Relaxed crystal structures

ZnSe2 (Pa-3), relaxed in PBE:
{"group": "Pa-3", "cell": {"a": 6.363}, "sites": [["Zn", "4a", 0, 0, 0], ["Se", "8c", 0.3913, 0.3913, 0.3913]]}

Cu2S (Fm-3m), relaxed in PBE:
{"group": "Fm-3m", "cell": {"a": 5.577}, "sites": [["Cu", "8c", 0.25, 0.25, 0.25], ["S", "4a", 0, 0, 0]]}

Cs2O (Pa-3), relaxed in PBE:
{"group": "Pa-3", "cell": {"a": 7.335}, "sites": [["O", "4a", 0, 0, 0], ["Cs", "8c", 0.3344, 0.3344, 0.3344]]}

MgSe2 (Pa-3), relaxed in PBE:
{"group": "Pa-3", "cell": {"a": 6.515}, "sites": [["Mg", "4a", 0, 0, 0], ["Se", "8c", 0.3935, 0.3935, 0.3935]]}

CaSe2 (Pa-3), relaxed in PBE:
{"group": "Pa-3", "cell": {"a": 7.024}, "sites": [["Ca", "4a", 0, 0, 0], ["Se", "8c", 0.401, 0.401, 0.401]]}
